Relaxed structures from a DFT study of the reaction Ti* + TaCl5(g) → [1 Ta in Ti's place, with 1 Cl adsorbed]* + TiCl4(g) at a top Ti atom (originally bonded to 5 O) on bare rutile TiO2(110)

They can include metastable forms and reference structures, such as a clean host or a free molecule. Learned potentials proposed many of the starting structures, and made any amorphous part.

A slab (ClH12O78TaTi35), relaxed in r2SCAN+rVV10 with the first 54 atoms held:
127
Lattice="10.9719 0 0 3.3121 10.4601 0 0 0 30" pbc="T T F"
H 0.693 0.504 6
H 3.074 2.247 6
H 5.455 3.991 6
H 7.835 5.734 6
H 10.216 7.477 6
H 12.597 9.221 6
H 6.201 1.511 6.433
O 2.484 1.582 6.391
O 4.865 3.325 6.391
H 8.581 3.255 6.433
H 10.962 4.998 6.433
O 7.245 5.068 6.391
H 2.371 6.741 6.433
O 9.626 6.812 6.391
H 4.751 8.485 6.433
O 12.007 8.555 6.391
H 7.132 10.228 6.433
O 3.415 10.299 6.391
O 6.676 0.872 7.001
O 9.057 2.615 7.001
O 11.438 4.358 7.001
O 2.846 6.102 7.001
O 5.227 7.845 7.001
O 7.608 9.588 7.001
Ti 0 0 8.27
Ti 5.486 0 8.27
O 9.032 0.152 8.27
O 4.321 1.591 8.27
Ti 2.381 1.743 8.27
Ti 7.867 1.743 8.27
O 11.413 1.895 8.27
O 6.701 3.335 8.27
Ti 4.761 3.487 8.27
Ti 10.247 3.487 8.27
O 2.821 3.639 8.27
O 9.082 5.078 8.27
Ti 1.656 5.23 8.27
Ti 7.142 5.23 8.27
O 5.202 5.382 8.27
O 11.463 6.821 8.27
Ti 4.037 6.973 8.27
Ti 9.523 6.973 8.27
O 7.583 7.125 8.27
O 2.871 8.565 8.27
Ti 6.417 8.717 8.27
Ti 11.903 8.717 8.27
O 9.963 8.869 8.27
O 5.252 10.308 8.27
O 6.676 0.872 9.538
O 9.057 2.615 9.538
O 11.438 4.358 9.538
O 2.846 6.102 9.538
O 5.227 7.845 9.538
O 7.608 9.588 9.538
O 0.046 0.003 10.307
O 2.404 1.728 10.333
O 4.761 3.455 10.308
O 7.167 5.22 10.292
O 9.544 6.961 10.303
O 11.921 8.702 10.293
Ti 5.993 4.268 11.409
Ti 13.185 9.536 11.408
O 8.646 0.695 11.538
O 4.811 5.922 11.537
Ti 8.395 6.024 11.458
O 7.196 7.664 11.542
Ti 10.786 7.775 11.458
O 9.577 9.408 11.542
Ti 1.3 0.831 11.554
O 4.75 1.025 11.579
O 11.019 2.439 11.562
Ti 3.595 2.512 11.552
O 7.121 2.768 11.552
O 2.432 4.185 11.562
O 9.5 4.516 11.555
O 11.882 6.26 11.554
O 3.295 8.001 11.551
O 5.672 9.736 11.578
Ti 6.729 0.809 11.675
Ti 9.106 2.554 11.675
Ti 11.492 4.297 11.678
Ti 2.902 6.045 11.674
Ti 5.282 7.784 11.674
Ti 7.663 9.524 11.677
O 4.799 3.504 12.832
O 7.158 5.225 12.834
O 9.538 6.967 12.843
O 11.916 8.709 12.834
O 14.27 10.439 12.832
O 2.402 1.728 12.907
O 6.722 0.833 13.523
O 9.066 2.601 13.521
O 11.448 4.355 13.519
O 2.867 6.097 13.521
O 5.26 7.798 13.522
O 7.648 9.543 13.52
Ti 4.822 3.508 14.606
Ti 7.169 5.222 14.613
Ti 9.543 6.959 14.628
Ti 11.916 8.698 14.613
Ti 14.258 10.418 14.606
O 4.37 1.628 14.886
O 11.414 1.83 14.902
O 6.705 3.367 14.941
O 2.896 3.626 14.902
O 2.851 8.58 14.941
O 5.215 10.281 14.886
O 9.07 0.087 14.959
Ta 2.407 1.721 15.033
Ti 7.887 1.73 15.006
Ti 10.242 3.497 14.995
O 9.075 5.109 14.957
Ti 1.662 5.248 14.995
O 5.265 5.335 14.959
O 11.448 6.846 14.957
Ti 4.057 6.96 15.005
O 7.642 7.068 14.974
Ti 6.455 8.666 14.995
O 10.013 8.804 14.975
Ti 8.849 10.419 14.996
O 7.606 9.603 16.05
O 6.692 0.861 16.068
O 9.079 2.601 16.067
O 11.474 4.321 16.051
O 2.866 6.085 16.067
O 5.244 7.836 16.067
Cl 2.413 1.712 17.335

A slab (ClH12O78TaTi35), relaxed in r2SCAN+rVV10 with the first 54 atoms held:
127
Lattice="10.9719 0 0 3.3121 10.4601 0 0 0 30" pbc="T T F"
H 0.693 0.504 6
H 3.074 2.247 6
H 5.455 3.991 6
H 7.835 5.734 6
H 10.216 7.477 6
H 12.597 9.221 6
H 6.201 1.511 6.433
O 2.484 1.582 6.391
O 4.865 3.325 6.391
H 8.581 3.255 6.433
H 10.962 4.998 6.433
O 7.245 5.068 6.391
H 2.371 6.741 6.433
O 9.626 6.812 6.391
H 4.751 8.485 6.433
O 12.007 8.555 6.391
H 7.132 10.228 6.433
O 3.415 10.299 6.391
O 6.676 0.872 7.001
O 9.057 2.615 7.001
O 11.438 4.358 7.001
O 2.846 6.102 7.001
O 5.227 7.845 7.001
O 7.608 9.588 7.001
Ti 0 0 8.27
Ti 5.486 0 8.27
O 9.032 0.152 8.27
O 4.321 1.591 8.27
Ti 2.381 1.743 8.27
Ti 7.867 1.743 8.27
O 11.413 1.895 8.27
O 6.701 3.335 8.27
Ti 4.761 3.487 8.27
Ti 10.247 3.487 8.27
O 2.821 3.639 8.27
O 9.082 5.078 8.27
Ti 1.656 5.23 8.27
Ti 7.142 5.23 8.27
O 5.202 5.382 8.27
O 11.463 6.821 8.27
Ti 4.037 6.973 8.27
Ti 9.523 6.973 8.27
O 7.583 7.125 8.27
O 2.871 8.565 8.27
Ti 6.417 8.717 8.27
Ti 11.903 8.717 8.27
O 9.963 8.869 8.27
O 5.252 10.308 8.27
O 6.676 0.872 9.538
O 9.057 2.615 9.538
O 11.438 4.358 9.538
O 2.846 6.102 9.538
O 5.227 7.845 9.538
O 7.608 9.588 9.538
O 2.405 1.727 10.344
O 4.776 3.439 10.301
O 7.179 5.207 10.289
O 9.556 6.945 10.303
O 11.93 8.686 10.289
O 3.369 10.444 10.3
Ti 5.992 4.258 11.406
Ti 13.196 9.532 11.406
O 8.637 0.692 11.505
O 4.816 5.929 11.505
Ti 8.397 6.017 11.465
O 7.191 7.647 11.503
Ti 10.791 7.772 11.465
O 9.594 9.407 11.503
Ti 1.315 0.821 11.579
Ti 6.74 0.801 11.627
O 4.768 1.023 11.573
O 11.03 2.441 11.551
Ti 3.6 2.495 11.578
O 7.129 2.764 11.576
O 2.428 4.175 11.552
O 9.505 4.5 11.574
O 11.896 6.25 11.574
Ti 5.288 7.771 11.626
O 3.297 7.992 11.576
Ti 7.673 9.511 11.646
O 5.668 9.717 11.573
Ti 9.118 2.547 11.675
Ti 11.497 4.289 11.676
Ti 2.904 6.032 11.675
O 10.898 0.039 12.805
O 4.761 3.579 12.805
O 7.162 5.24 12.835
O 9.537 6.967 12.844
O 11.902 8.71 12.835
O 2.454 1.658 12.925
O 6.731 0.803 13.519
O 9.111 2.539 13.533
O 11.473 4.32 13.538
O 2.913 6.035 13.533
O 5.287 7.779 13.52
O 7.697 9.477 13.455
Ti 10.857 0.092 14.592
Ti 4.721 3.633 14.592
Ti 7.191 5.21 14.622
Ti 9.571 6.921 14.639
Ti 11.92 8.673 14.622
O 4.534 1.727 14.739
O 5.07 10.155 14.74
O 6.708 3.392 14.922
O 9.092 5.088 14.948
O 11.462 6.823 14.948
O 2.827 8.584 14.922
Ti 6.399 8.613 14.901
Ti 8.914 10.455 14.902
O 9.008 0.07 14.98
O 0.569 1.8 14.97
Ti 7.864 1.789 15.009
Ti 10.327 3.424 15.002
O 2.886 3.496 14.97
Ti 1.704 5.144 15.002
O 5.3 5.388 14.98
Ti 4.007 6.999 15.009
O 7.664 7.104 15.028
O 9.971 8.794 15.028
Ta 2.664 1.369 15.105
O 7.241 10.101 15.794
O 6.672 0.864 16.055
O 9.102 2.581 16.066
O 11.478 4.315 16.079
O 2.877 6.057 16.067
O 5.248 7.856 16.056
Cl 2.426 1.694 17.365

A slab (ClH12O78TaTi35), relaxed in r2SCAN+rVV10 with the first 54 atoms held:
127
Lattice="10.9719 0 0 3.3121 10.4601 0 0 0 30" pbc="T T F"
H 0.693 0.504 6
H 3.074 2.247 6
H 5.455 3.991 6
H 7.835 5.734 6
H 10.216 7.477 6
H 12.597 9.221 6
H 6.201 1.511 6.433
O 2.484 1.582 6.391
O 4.865 3.325 6.391
H 8.581 3.255 6.433
H 10.962 4.998 6.433
O 7.245 5.068 6.391
H 2.371 6.741 6.433
O 9.626 6.812 6.391
H 4.751 8.485 6.433
O 12.007 8.555 6.391
H 7.132 10.228 6.433
O 3.415 10.299 6.391
O 6.676 0.872 7.001
O 9.057 2.615 7.001
O 11.438 4.358 7.001
O 2.846 6.102 7.001
O 5.227 7.845 7.001
O 7.608 9.588 7.001
Ti 0 0 8.27
Ti 5.486 0 8.27
O 9.032 0.152 8.27
O 4.321 1.591 8.27
Ti 2.381 1.743 8.27
Ti 7.867 1.743 8.27
O 11.413 1.895 8.27
O 6.701 3.335 8.27
Ti 4.761 3.487 8.27
Ti 10.247 3.487 8.27
O 2.821 3.639 8.27
O 9.082 5.078 8.27
Ti 1.656 5.23 8.27
Ti 7.142 5.23 8.27
O 5.202 5.382 8.27
O 11.463 6.821 8.27
Ti 4.037 6.973 8.27
Ti 9.523 6.973 8.27
O 7.583 7.125 8.27
O 2.871 8.565 8.27
Ti 6.417 8.717 8.27
Ti 11.903 8.717 8.27
O 9.963 8.869 8.27
O 5.252 10.308 8.27
O 6.676 0.872 9.538
O 9.057 2.615 9.538
O 11.438 4.358 9.538
O 2.846 6.102 9.538
O 5.227 7.845 9.538
O 7.608 9.588 9.538
O 2.401 1.731 10.292
O 4.797 3.486 10.303
O 7.163 5.218 10.299
O 9.564 6.975 10.3
O 11.927 8.701 10.323
O 3.303 10.424 10.297
Ti 1.184 0.777 11.375
Ti 3.64 2.568 11.413
Ti 8.43 6.079 11.404
O 11.023 2.43 11.54
O 2.438 4.17 11.544
Ti 6.036 4.317 11.479
O 7.195 7.673 11.546
O 8.638 0.704 11.565
O 4.732 1.038 11.557
O 7.119 2.78 11.568
O 9.509 4.516 11.56
O 4.819 5.92 11.556
O 11.884 6.239 11.58
Ti 10.828 7.831 11.573
O 3.303 7.992 11.583
O 9.56 9.419 11.562
Ti 13.07 9.479 11.595
O 5.666 9.747 11.554
Ti 6.719 0.821 11.681
Ti 9.109 2.569 11.678
Ti 11.485 4.315 11.678
Ti 2.896 6.051 11.681
Ti 5.265 7.802 11.678
Ti 7.644 9.538 11.677
O 0.035 0.012 12.843
O 2.391 1.739 12.828
O 7.163 5.231 12.845
O 9.517 6.959 12.834
O 4.769 3.475 12.858
O 11.917 8.7 12.859
O 6.675 0.871 13.527
O 9.088 2.604 13.53
O 11.48 4.299 13.532
O 2.883 6.048 13.53
O 5.267 7.824 13.532
O 7.608 9.588 13.531
Ta 2.391 1.727 14.646
Ti 4.83 3.509 14.638
Ti 7.18 5.231 14.622
Ti 9.55 6.969 14.611
Ti 14.239 10.402 14.621
O 9.087 0.115 14.918
O 11.434 6.821 14.911
O 2.886 8.591 14.905
O 9.988 8.804 14.925
O 4.318 1.618 15.007
Ti 7.887 1.73 14.999
O 11.452 1.84 15.017
O 6.695 3.364 14.953
Ti 10.241 3.499 15.017
O 2.878 3.59 15.026
O 9.072 5.106 14.95
Ti 1.662 5.241 15.007
O 5.257 5.327 14.969
Ti 4.06 6.958 15
O 7.635 7.067 14.969
Ti 6.454 8.671 15.018
O 5.244 10.324 14.999
Ti 8.838 10.423 15.006
Ti 11.908 8.685 15.151
O 6.711 0.844 16.065
O 9.061 2.606 16.074
O 11.453 4.354 16.073
O 2.853 6.112 16.066
O 5.244 7.82 16.075
O 7.633 9.572 16.073
Cl 11.932 8.692 17.356

A slab (ClH12O78TaTi35), relaxed in r2SCAN+rVV10 with the first 54 atoms held:
127
Lattice="10.9719 0 0 3.3121 10.4601 0 0 0 30" pbc="T T F"
H 0.693 0.504 6
H 3.074 2.247 6
H 5.455 3.991 6
H 7.835 5.734 6
H 10.216 7.477 6
H 12.597 9.221 6
H 6.201 1.511 6.433
O 2.484 1.582 6.391
O 4.865 3.325 6.391
H 8.581 3.255 6.433
H 10.962 4.998 6.433
O 7.245 5.068 6.391
H 2.371 6.741 6.433
O 9.626 6.812 6.391
H 4.751 8.485 6.433
O 12.007 8.555 6.391
H 7.132 10.228 6.433
O 3.415 10.299 6.391
O 6.676 0.872 7.001
O 9.057 2.615 7.001
O 11.438 4.358 7.001
O 2.846 6.102 7.001
O 5.227 7.845 7.001
O 7.608 9.588 7.001
Ti 0 0 8.27
Ti 5.486 0 8.27
O 9.032 0.152 8.27
O 4.321 1.591 8.27
Ti 2.381 1.743 8.27
Ti 7.867 1.743 8.27
O 11.413 1.895 8.27
O 6.701 3.335 8.27
Ti 4.761 3.487 8.27
Ti 10.247 3.487 8.27
O 2.821 3.639 8.27
O 9.082 5.078 8.27
Ti 1.656 5.23 8.27
Ti 7.142 5.23 8.27
O 5.202 5.382 8.27
O 11.463 6.821 8.27
Ti 4.037 6.973 8.27
Ti 9.523 6.973 8.27
O 7.583 7.125 8.27
O 2.871 8.565 8.27
Ti 6.417 8.717 8.27
Ti 11.903 8.717 8.27
O 9.963 8.869 8.27
O 5.252 10.308 8.27
O 6.676 0.872 9.538
O 9.057 2.615 9.538
O 11.438 4.358 9.538
O 2.846 6.102 9.538
O 5.227 7.845 9.538
O 7.608 9.588 9.538
O 2.386 1.722 10.297
O 4.795 3.485 10.294
O 7.162 5.221 10.311
O 9.542 6.962 10.294
O 11.941 8.721 10.305
O 3.311 10.438 10.313
Ti 3.561 2.609 11.372
Ti 10.761 7.884 11.398
Ti 1.114 0.819 11.521
O 2.432 4.176 11.544
Ti 5.966 4.371 11.474
Ti 8.356 6.121 11.462
O 9.572 9.416 11.549
O 8.627 0.701 11.571
O 4.732 1.035 11.557
O 11.023 2.45 11.553
O 7.115 2.781 11.57
O 9.499 4.523 11.568
O 4.816 5.919 11.557
O 11.884 6.26 11.562
O 7.197 7.667 11.555
O 3.29 7.991 11.582
Ti 13.162 9.633 11.612
O 5.679 9.745 11.566
Ti 6.684 0.873 11.68
Ti 9.064 2.615 11.683
Ti 11.443 4.361 11.68
Ti 2.85 6.101 11.68
Ti 5.236 7.848 11.684
Ti 7.613 9.597 11.68
O 2.407 1.748 12.82
O 9.536 6.969 12.843
O 11.896 8.696 12.842
O 0.024 0.006 12.851
O 4.767 3.476 12.855
O 7.159 5.228 12.854
O 6.673 0.868 13.534
O 9.068 2.619 13.531
O 11.464 4.343 13.534
O 2.865 6.069 13.533
O 5.258 7.823 13.53
O 7.623 9.589 13.533
Ta 2.378 1.722 14.64
Ti 4.814 3.503 14.627
Ti 7.167 5.229 14.637
Ti 9.54 6.965 14.617
Ti 11.906 8.699 14.621
O 9.044 0.088 14.934
O 2.836 8.568 14.929
O 4.312 1.621 15.006
Ti 7.868 1.736 15.002
O 11.453 1.872 14.976
O 6.688 3.369 14.962
Ti 10.231 3.5 15.011
O 2.869 3.594 15.013
O 9.063 5.112 14.964
Ti 12.621 5.244 15.019
O 5.252 5.33 14.968
Ti 4.051 6.947 15.002
O 11.442 6.851 14.958
O 7.631 7.07 14.97
Ti 6.446 8.67 15.012
O 10.005 8.812 14.963
O 5.262 10.326 14.97
Ti 8.83 10.422 15.019
Ti 14.229 10.396 15.187
O 6.699 0.856 16.077
O 9.062 2.601 16.07
O 11.442 4.354 16.076
O 2.857 6.104 16.077
O 5.234 7.829 16.069
O 7.623 9.568 16.076
Cl 14.268 10.424 17.389
